Relaxed point defects in CdSiAsP (I212121)

Each is one defect in a periodic cell, named by the atoms that it adds and removes. Nearby atoms may have rearranged, and its site needn't be the most stable one. Unless it was free, the lattice is the bulk crystal's, which may come from another functional.

Sb in place of one Si atom (As12Cd12P12SbSi11, charge -1), relaxed in r2SCAN+rVV10:
48
Lattice="-2.8738 -8.7403 -5.33 2.8738 -8.7403 5.33 -11.4954 0 0" pbc="T T T"
P -13.079 -9.1 -5.092
Cd -8.539 -7.308 -4.348
Si -11.471 -10.243 -4.016
Si -5.699 -10.199 -4.041
Cd -2.928 -7.168 -3.95
As -10.117 -8.735 -2.841
As -7.057 -5.802 -2.798
As -12.707 -11.723 -2.683
As -6.945 -11.603 -2.642
As -4.55 -8.705 -2.623
As -12.613 -5.786 -2.645
Si -11.237 -7.271 -1.41
Si -5.844 -7.192 -1.36
Cd -2.879 -4.257 -1.35
Si -11.474 -13.116 -1.278
Si -5.708 -13.078 -1.325
Cd -2.76 -10.127 -1.283
Cd -8.586 -4.313 -1.279
Cd -8.583 -10.121 -1.228
Cd -8.846 -15.931 -0.776
P -1.077 -8.482 -0.197
P -4.457 -5.91 -0.176
P -4.201 -0.359 -0.087
P -1.438 -14.257 0
P -7.148 -14.171 0.026
P -10.011 -11.929 -0.026
P -4.279 -11.871 -0.038
P -7.113 -8.431 0.043
P -9.927 -6.085 -0.02
P -1.413 -2.667 0.024
P -7.159 -2.726 0.106
Sb -3.229 -7.769 1.046
Si -2.882 -13.07 1.247
Cd 0.111 -10.193 1.223
Si -8.577 -13.038 1.305
Si -8.568 -7.294 1.317
Cd -0.027 -4.482 1.262
Cd -5.623 -10.133 1.368
Cd -5.741 -4.389 1.395
As -1.703 -11.55 2.581
As -1.791 -5.899 2.589
As -7.391 -11.573 2.683
As -9.829 -8.711 2.71
As -7.363 -5.886 2.766
As -4.371 -8.76 3.262
Cd -0.038 -7.188 4.008
Si -8.631 -10.182 4.104
Si -2.913 -10.259 4.152

Sb in place of one Si atom (As12Cd12P12SbSi11, charge -3), loosely relaxed in r2SCAN+rVV10:
48
Lattice="-2.8738 -8.7403 -5.33 2.8738 -8.7403 5.33 -11.4954 0 0" pbc="T T T"
P -13.171 -9.221 -4.993
Si -5.759 -10.243 -4.103
Si -11.459 -10.245 -3.916
Cd -2.861 -7.17 -3.878
As -9.977 -8.639 -3.001
As -4.617 -8.735 -2.726
As -7.055 -5.803 -2.748
As -12.764 -11.71 -2.58
As -6.971 -11.607 -2.624
As -12.569 -5.713 -2.637
Si -11.109 -7.202 -1.512
Si -5.85 -7.268 -1.362
Cd -8.65 -10.117 -1.29
Cd -8.606 -4.262 -1.252
Cd -2.991 -4.314 -1.337
Si -11.494 -13.121 -1.244
Si -5.704 -13.023 -1.225
Cd -3.175 -10.315 -1.224
P -0.96 -8.768 -0.922
Cd -8.963 -16.109 -0.76
P -4.282 -6.228 -0.187
P -4.174 -0.399 -0.195
P -7.256 -14.165 -0.045
P -10.049 -11.897 -0.006
P -7.172 -8.456 0.036
P -9.952 -6.039 0.022
P -1.459 -2.75 0.02
P -1.436 -14.262 0.068
P -4.48 -11.887 0.249
P -7.124 -2.787 0.203
Cd -5.548 -15.938 0.786
Sb -2.762 -8.12 0.777
Cd 0.009 -10.048 1.08
Si -2.891 -13.055 1.307
Si -8.561 -12.983 1.286
Si -8.584 -7.272 1.322
Cd -5.554 -4.59 1.368
Cd -0.073 -4.497 1.401
Cd -5.585 -9.847 1.563
As -1.726 -11.486 2.595
As -1.928 -5.827 2.639
As -7.373 -11.499 2.671
As -9.888 -8.691 2.691
As -7.356 -5.9 2.794
As -4.187 -8.499 3.284
Cd -0.078 -7.06 3.945
Si -8.709 -10.229 4.11
Si -3.02 -10.23 4.181

Sb in place of one Si atom (As12Cd12P12SbSi11, charge -2, atomic moments summing to 0.5 μB), relaxed in r2SCAN+rVV10:
48
Lattice="-2.8738 -8.7403 -5.33 2.8738 -8.7403 5.33 -11.4954 0 0" pbc="T T T"
P -13.066 -9.103 -5.09
Cd -8.495 -7.272 -4.42
Si -5.72 -10.2 -4.07
Si -11.449 -10.239 -4.007
Cd -2.927 -7.177 -3.951
As -10.056 -8.708 -2.897
As -7.06 -5.796 -2.79
As -12.699 -11.72 -2.684
As -4.578 -8.707 -2.663
As -12.605 -5.794 -2.656
As -6.935 -11.584 -2.621
Si -11.21 -7.283 -1.447
Si -5.855 -7.213 -1.358
Si -11.477 -13.101 -1.265
Si -5.641 -13.018 -1.286
Cd -2.844 -10.171 -1.32
Cd -8.584 -4.3 -1.26
Cd -2.877 -4.307 -1.303
Cd -8.604 -10.123 -1.239
Cd -8.849 -15.912 -0.769
P -1.032 -8.581 -0.35
P -4.42 -6.031 -0.157
P -4.184 -0.36 -0.142
P -1.44 -14.242 0.015
P -7.138 -14.132 0.005
P -10.016 -11.92 -0.008
P -7.147 -8.433 0.047
P -9.949 -6.076 -0.02
P -1.406 -2.677 0.039
P -4.301 -11.812 0.066
P -7.128 -2.749 0.139
Sb -3.193 -7.968 0.947
Cd 0.098 -10.171 1.241
Si -2.879 -13.052 1.273
Si -8.57 -13.036 1.306
Si -8.583 -7.278 1.314
Cd -0.05 -4.512 1.331
Cd -5.653 -10.069 1.429
Cd -5.664 -4.438 1.407
As -1.688 -11.561 2.627
As -1.886 -5.85 2.593
As -7.402 -11.568 2.697
As -9.842 -8.682 2.732
As -7.369 -5.876 2.771
As -4.366 -8.723 3.275
Cd -0.084 -7.092 3.957
Si -8.646 -10.179 4.116
Si -2.937 -10.252 4.156

Sb in place of one Si atom (As24Cd24P24SbSi23, charge +1), relaxed in r2SCAN+rVV10:
96
Lattice="-8.6215 -8.7403 -5.33 -8.6215 8.7403 5.33 -5.7477 5.8269 -10.6601" pbc="T T T"
Cd -14.367 -1.448 -14.759
As -12.7 -0.008 -13.347
Si -11.434 -1.447 -12.006
Cd -14.326 1.526 -11.999
P -12.82 -2.76 -10.812
P -15.91 -0.143 -10.813
P -10.064 -0.277 -10.661
P -18.696 3.212 -10.687
P -12.929 3.213 -10.67
P -7.183 3.203 -10.658
P -15.799 5.529 -10.671
P -10.055 5.548 -10.677
P -21.565 5.55 -10.67
Cd -11.451 1.514 -9.46
Cd -11.442 -4.409 -9.385
Si -8.622 -1.447 -9.376
Cd -17.305 1.499 -9.394
Si -20.121 4.382 -9.396
Si -14.373 4.365 -9.37
Si -8.621 4.382 -9.386
Cd -11.516 7.239 -9.412
Cd -17.218 7.294 -9.446
Sb -14.368 -1.453 -9.347
As -9.832 -2.906 -7.995
As -7.411 0.006 -7.994
As -15.593 2.899 -8.005
As -9.833 2.941 -7.993
As -18.862 5.819 -8.036
As -13.166 5.81 -7.98
As -7.413 5.852 -8.016
As -15.598 8.735 -7.985
As -9.887 8.752 -8.029
As -12.993 0.121 -7.84
Cd -5.787 4.314 -6.677
Si -8.679 7.288 -6.672
Si -8.622 -4.364 -6.612
Si -14.376 1.518 -6.562
Si -8.626 1.469 -6.624
Cd -17.233 4.37 -6.583
Cd -11.496 4.377 -6.574
Si -14.375 7.28 -6.614
Cd -17.243 10.207 -6.58
Cd -11.518 10.203 -6.581
Cd -11.425 -1.503 -6.492
P -10.063 -5.537 -5.332
P -12.95 -3.202 -5.319
P -7.185 -3.188 -5.336
P -15.785 0.299 -5.298
P -10.045 0.315 -5.305
P -4.311 0.299 -5.329
P -18.662 2.623 -5.343
P -7.179 2.634 -5.344
P -12.932 2.674 -5.29
P -15.812 6.111 -5.326
P -10.051 6.119 -5.327
P -12.932 8.45 -5.339
Si -5.746 -4.362 -4.057
Cd -14.37 -1.461 -4.054
Cd -8.601 -1.442 -4.083
Cd -8.669 4.319 -4.127
Cd -14.379 10.183 -4.099
Si -11.501 -4.373 -4.048
Si -17.244 1.463 -4.028
Si -11.503 1.468 -4.024
Si -5.746 1.468 -4.043
Cd -14.382 4.403 -4.042
Si -11.501 7.284 -4.044
As -10.294 -2.889 -2.701
As -4.537 -2.918 -2.664
As -12.721 0.008 -2.661
As -6.963 0.015 -2.665
As -16.031 2.922 -2.657
As -4.537 2.932 -2.669
As -10.287 8.741 -2.662
As -12.698 11.636 -2.707
As -10.29 2.913 -2.645
As -12.711 5.847 -2.649
As -7.129 5.719 -2.513
Si -11.496 -1.449 -1.297
Si -5.742 -1.446 -1.3
Cd -8.63 1.45 -1.253
Cd -2.879 1.469 -1.258
Si -11.502 4.382 -1.28
Si -11.498 10.207 -1.288
Cd -14.378 1.462 -1.25
Si -5.75 4.322 -1.235
Cd -14.374 7.3 -1.243
Cd -8.691 7.345 -1.15
P -12.935 3.2 -0.008
P -7.203 3.169 0.032
P -10.08 5.536 0.031
Si -8.633 4.366 1.306
Cd -11.517 7.294 1.265
As -7.419 5.831 2.667
As -9.849 8.746 2.662
Si -8.631 7.292 4.039

Sb in place of one Si atom (As24Cd24P24SbSi23, atomic moments summing to 0.5 μB), relaxed in r2SCAN+rVV10:
96
Lattice="-8.6215 -8.7403 -5.33 -8.6215 8.7403 5.33 -5.7477 5.8269 -10.6601" pbc="T T T"
Cd -14.376 -1.444 -14.752
As -12.669 -0.032 -13.345
Si -11.368 -1.502 -12.045
Cd -14.321 1.508 -12.015
P -12.687 -2.805 -10.857
P -15.98 -0.055 -10.844
P -10.042 -0.291 -10.677
P -18.706 3.218 -10.726
P -12.921 3.197 -10.677
P -7.179 3.21 -10.661
P -15.771 5.514 -10.71
P -10.042 5.545 -10.698
P -21.568 5.56 -10.677
Cd -11.478 1.46 -9.452
Cd -17.169 7.313 -9.525
Cd -11.407 -4.417 -9.383
Sb -14.449 -1.539 -9.423
Si -8.613 -1.445 -9.372
Cd -17.341 1.53 -9.404
Si -14.373 4.346 -9.385
Si -20.108 4.386 -9.422
Si -8.616 4.39 -9.384
Cd -11.533 7.183 -9.418
As -18.791 5.828 -8.134
As -9.916 8.738 -8.089
As -9.829 -2.891 -7.976
As -7.4 0.016 -7.994
As -15.599 2.901 -8.008
As -9.836 2.928 -8.019
As -13.17 5.771 -7.969
As -7.427 5.864 -7.997
As -15.604 8.725 -7.978
As -13.073 0.083 -7.894
Cd -5.734 4.355 -6.677
Si -8.693 7.346 -6.68
Si -8.615 -4.354 -6.608
Si -14.366 1.505 -6.584
Si -8.616 1.491 -6.628
Cd -17.237 4.387 -6.599
Cd -11.463 4.367 -6.557
Si -14.369 7.264 -6.619
Cd -17.237 10.21 -6.568
Cd -11.508 10.192 -6.613
Cd -11.474 -1.468 -6.529
P -18.648 2.622 -5.357
P -7.17 2.671 -5.356
P -12.927 8.445 -5.352
P -10.059 -5.535 -5.343
P -12.953 -3.213 -5.34
P -7.172 -3.188 -5.334
P -15.774 0.303 -5.292
P -10.05 0.327 -5.333
P -4.316 0.319 -5.339
P -12.937 2.677 -5.299
P -15.806 6.109 -5.321
P -10.037 6.131 -5.331
Si -11.509 -4.372 -4.068
Si -5.741 -4.373 -4.057
Cd -14.365 -1.481 -4.071
Cd -8.616 -1.43 -4.118
Si -5.748 1.488 -4.054
Cd -8.634 4.352 -4.088
Si -11.492 7.287 -4.051
Cd -14.369 10.182 -4.115
Si -17.231 1.468 -4.041
Si -11.507 1.472 -4.044
Cd -14.376 4.394 -4.046
As -10.289 -2.891 -2.728
As -4.537 -2.92 -2.664
As -12.714 0.001 -2.684
As -6.957 0.009 -2.692
As -16.034 2.927 -2.658
As -10.298 2.92 -2.665
As -4.558 2.962 -2.674
As -12.709 5.853 -2.656
As -10.282 8.74 -2.657
As -12.687 11.637 -2.733
As -7.198 5.714 -2.383
Si -11.485 -1.454 -1.321
Si -5.746 -1.449 -1.302
Cd -14.375 1.451 -1.267
Cd -8.622 1.461 -1.284
Cd -2.889 1.494 -1.28
Si -11.506 4.383 -1.286
Si -11.494 10.215 -1.301
Si -5.802 4.312 -1.207
Cd -14.368 7.305 -1.244
Cd -8.741 7.357 -1.073
P -12.942 3.198 -0.031
P -7.213 3.125 0.07
P -10.124 5.518 0.073
Si -8.644 4.349 1.308
Cd -11.54 7.32 1.275
As -7.43 5.83 2.658
As -9.844 8.759 2.657
Si -8.631 7.297 4.035

Sb in place of one Si atom (As12Cd12P12SbSi11, charge +1), relaxed in HSE06:
48
Lattice="-2.8738 -8.7403 -5.33 2.8738 -8.7403 5.33 -11.4954 0 0" pbc="T T T"
Cd -8.6 -7.275 -4.119
Cd -2.872 -7.272 -4.072
Si -11.483 -10.196 -4.044
Si -5.741 -10.217 -4.044
As -12.682 -11.654 -2.671
As -6.96 -11.664 -2.668
As -10.237 -8.74 -2.705
As -4.55 -8.729 -2.688
As -12.694 -5.833 -2.675
As -6.989 -5.806 -2.687
Si -11.492 -13.113 -1.285
Cd -8.619 -10.199 -1.258
Cd -2.921 -10.24 -1.331
Si -11.444 -7.285 -1.337
Si -5.806 -7.297 -1.333
Cd -2.849 -4.309 -1.336
Si -5.761 -13.066 -1.24
Cd -8.644 -4.377 -1.245
P -1.345 -8.571 -0.142
P -4.404 -6.005 -0.144
P -7.176 -14.265 0.014
P -1.424 -14.258 0.018
P -10.035 -11.958 -0.016
P -4.306 -11.915 0.022
P -7.189 -8.455 -0.001
P -10.061 -6.134 0.005
P -7.205 -2.648 0.006
P -1.439 -2.631 -0.009
P -10.079 -0.308 0.03
P -4.31 -0.32 0.012
Cd -5.778 -10.202 1.242
Cd 0.069 -10.216 1.244
Cd 0.053 -4.325 1.2
Si -8.613 -13.109 1.289
Si -2.87 -13.102 1.286
Si -8.62 -7.294 1.288
Sb -2.864 -7.277 1.307
Cd -5.783 -4.353 1.284
As -1.666 -11.612 2.626
As -7.411 -11.656 2.671
As -9.828 -8.742 2.676
As -7.416 -5.835 2.669
As -4.218 -8.814 2.831
As -1.512 -5.717 2.81
Si -8.621 -10.205 4.048
Si -2.866 -10.247 4.087
Cd 0.058 -7.333 4.165
Cd -5.825 -7.225 4.18

Sb in place of one Si atom (As12Cd12P12SbSi11, atomic moments summing to 0.5 μB), relaxed in HSE06:
48
Lattice="-2.8738 -8.7403 -5.33 2.8738 -8.7403 5.33 -11.4954 0 0" pbc="T T T"
Cd -8.555 -7.278 -4.241
Si -11.473 -10.217 -4.036
Si -5.724 -10.2 -4.035
Cd -2.895 -7.229 -3.999
As -10.165 -8.73 -2.802
As -12.679 -11.682 -2.676
As -6.95 -11.632 -2.656
As -12.646 -5.818 -2.655
As -7.017 -5.803 -2.743
As -4.558 -8.712 -2.643
Si -11.35 -7.313 -1.381
Cd -2.863 -4.286 -1.357
Si -11.485 -13.111 -1.268
Si -5.734 -13.037 -1.254
Cd -8.607 -10.154 -1.257
Cd -2.841 -10.187 -1.318
Si -5.821 -7.231 -1.331
Cd -8.622 -4.368 -1.255
P -1.201 -8.566 -0.186
P -4.458 -5.913 -0.16
P -7.158 -14.215 0.015
P -1.425 -14.248 0.031
P -10.012 -11.948 -0.02
P -4.292 -11.866 0.012
P -7.158 -8.439 0.019
P -10.014 -6.136 -0.006
P -1.434 -2.643 0.009
P -4.261 -0.338 -0.034
P -7.19 -2.695 0.055
P -10.132 -0.325 0.129
Cd 0.106 -10.208 1.236
Cd 0.038 -4.377 1.21
Si -8.592 -13.083 1.302
Si -2.875 -13.074 1.278
Cd -5.725 -10.163 1.308
Sb -2.96 -7.374 1.254
Si -8.599 -7.296 1.306
Cd -5.785 -4.364 1.357
As -1.681 -11.573 2.606
As -7.404 -11.626 2.688
As -9.819 -8.733 2.7
As -7.406 -5.86 2.727
As -1.598 -5.747 2.753
As -4.292 -8.815 3.024
Si -2.891 -10.265 4.126
Si -8.622 -10.198 4.084
Cd 0.036 -7.273 4.115
Cd -5.876 -7.219 4.333

Sb in place of one Si atom (As12Cd12P12SbSi11, charge -1), loosely relaxed in HSE06:
48
Lattice="-2.8738 -8.7403 -5.33 2.8738 -8.7403 5.33 -11.4954 0 0" pbc="T T T"
P -13.078 -9.088 -5.107
Cd -8.541 -7.307 -4.335
Si -11.472 -10.238 -4.04
Si -5.701 -10.199 -4.04
Cd -2.925 -7.176 -3.941
As -10.136 -8.735 -2.842
As -7.035 -5.805 -2.793
As -12.698 -11.706 -2.689
As -6.93 -11.616 -2.641
As -4.562 -8.707 -2.616
As -12.598 -5.791 -2.647
Si -11.242 -7.277 -1.397
Cd -2.876 -4.264 -1.356
Si -11.485 -13.106 -1.27
Si -5.696 -13.091 -1.321
Cd -2.766 -10.122 -1.282
Si -5.833 -7.193 -1.342
Cd -8.586 -4.319 -1.282
Cd -8.584 -10.127 -1.241
Cd -8.833 -15.935 -0.801
P -1.097 -8.47 -0.184
P -4.438 -5.919 -0.162
P -4.198 -0.354 -0.084
P -1.437 -14.262 0.003
P -7.148 -14.173 0.022
P -10.014 -11.927 -0.023
P -4.28 -11.869 -0.036
P -7.112 -8.437 0.044
P -9.939 -6.082 -0.013
P -1.417 -2.664 0.024
P -7.157 -2.73 0.099
Sb -3.225 -7.755 1.046
Si -2.88 -13.068 1.241
Cd 0.1 -10.185 1.227
Si -8.577 -13.04 1.299
Si -8.566 -7.29 1.309
Cd -0.033 -4.477 1.274
Cd -5.623 -10.134 1.378
Cd -5.741 -4.395 1.395
As -1.713 -11.55 2.588
As -1.812 -5.917 2.572
As -7.4 -11.577 2.685
As -9.816 -8.708 2.705
As -7.382 -5.879 2.774
As -4.344 -8.754 3.242
Cd -0.039 -7.191 3.997
Si -8.634 -10.183 4.105
Si -2.91 -10.255 4.16

Sb in place of one Si atom (As12Cd12P12SbSi11, charge -2, atomic moments summing to 0.5 μB), loosely relaxed in HSE06:
48
Lattice="-2.8738 -8.7403 -5.33 2.8738 -8.7403 5.33 -11.4954 0 0" pbc="T T T"
P -13.066 -9.095 -5.097
Cd -8.501 -7.269 -4.412
Si -5.727 -10.2 -4.075
Si -11.45 -10.238 -4.023
Cd -2.924 -7.182 -3.939
As -10.08 -8.702 -2.897
As -7.038 -5.801 -2.788
As -12.691 -11.711 -2.688
As -4.595 -8.711 -2.66
As -12.594 -5.795 -2.653
As -6.912 -11.6 -2.617
Si -11.214 -7.282 -1.434
Si -11.479 -13.093 -1.258
Si -5.624 -13.029 -1.276
Cd -2.856 -10.171 -1.324
Cd -8.605 -10.127 -1.255
Si -5.839 -7.211 -1.341
Cd -8.587 -4.306 -1.265
Cd -2.88 -4.311 -1.307
Cd -8.831 -15.917 -0.793
P -1.053 -8.573 -0.356
P -4.389 -6.049 -0.138
P -4.182 -0.349 -0.146
P -1.434 -14.243 0.019
P -7.14 -14.128 0.001
P -10.017 -11.913 -0.003
P -7.145 -8.438 0.041
P -9.959 -6.07 -0.007
P -1.412 -2.675 0.037
P -4.303 -11.805 0.072
P -7.128 -2.758 0.138
Sb -3.188 -7.972 0.94
Cd 0.081 -10.158 1.24
Si -8.572 -13.038 1.302
Si -2.877 -13.049 1.266
Si -8.581 -7.28 1.306
Cd -0.062 -4.506 1.346
Cd -5.653 -10.064 1.437
Cd -5.656 -4.451 1.407
As -1.699 -11.557 2.628
As -1.909 -5.862 2.587
As -7.419 -11.568 2.7
As -9.837 -8.679 2.726
As -7.386 -5.872 2.773
As -4.331 -8.719 3.257
Cd -0.08 -7.09 3.948
Si -8.651 -10.174 4.119
Si -2.934 -10.253 4.168

Sb in place of one Si atom (As12Cd12P12SbSi11, charge -3), relaxed in HSE06:
48
Lattice="-2.8738 -8.7403 -5.33 2.8738 -8.7403 5.33 -11.4954 0 0" pbc="T T T"
P -13.156 -9.2 -5.017
Si -5.768 -10.239 -4.103
Si -11.468 -10.247 -3.929
Cd -2.87 -7.187 -3.871
As -10.004 -8.646 -2.985
As -7.042 -5.807 -2.756
As -4.629 -8.741 -2.717
As -12.762 -11.693 -2.577
As -6.954 -11.618 -2.623
As -12.566 -5.727 -2.646
Si -11.117 -7.206 -1.499
Si -5.838 -7.261 -1.354
Cd -8.64 -10.119 -1.295
Cd -8.598 -4.269 -1.256
Cd -2.978 -4.317 -1.341
Si -11.495 -13.113 -1.244
Si -5.684 -13.026 -1.222
Cd -3.174 -10.302 -1.217
P -0.975 -8.757 -0.911
Cd -8.928 -16.092 -0.787
P -4.26 -6.237 -0.178
P -4.187 -0.395 -0.193
P -7.244 -14.159 -0.053
P -10.045 -11.896 -0.009
P -7.166 -8.448 0.039
P -9.958 -6.032 0.027
P -1.46 -2.733 0.021
P -1.432 -14.258 0.066
P -7.125 -2.788 0.208
P -4.472 -11.882 0.252
Cd -5.569 -15.948 0.805
Sb -2.763 -8.113 0.775
Cd -0.003 -10.051 1.082
Si -2.886 -13.051 1.306
Si -8.564 -12.994 1.28
Si -8.587 -7.271 1.319
Cd -5.552 -4.599 1.371
Cd -0.082 -4.485 1.41
Cd -5.593 -9.868 1.564
As -1.731 -11.482 2.603
As -1.946 -5.83 2.637
As -7.39 -11.515 2.675
As -9.884 -8.694 2.689
As -7.368 -5.896 2.793
As -4.173 -8.51 3.256
Cd -0.082 -7.067 3.941
Si -8.707 -10.22 4.11
Si -3.026 -10.23 4.183
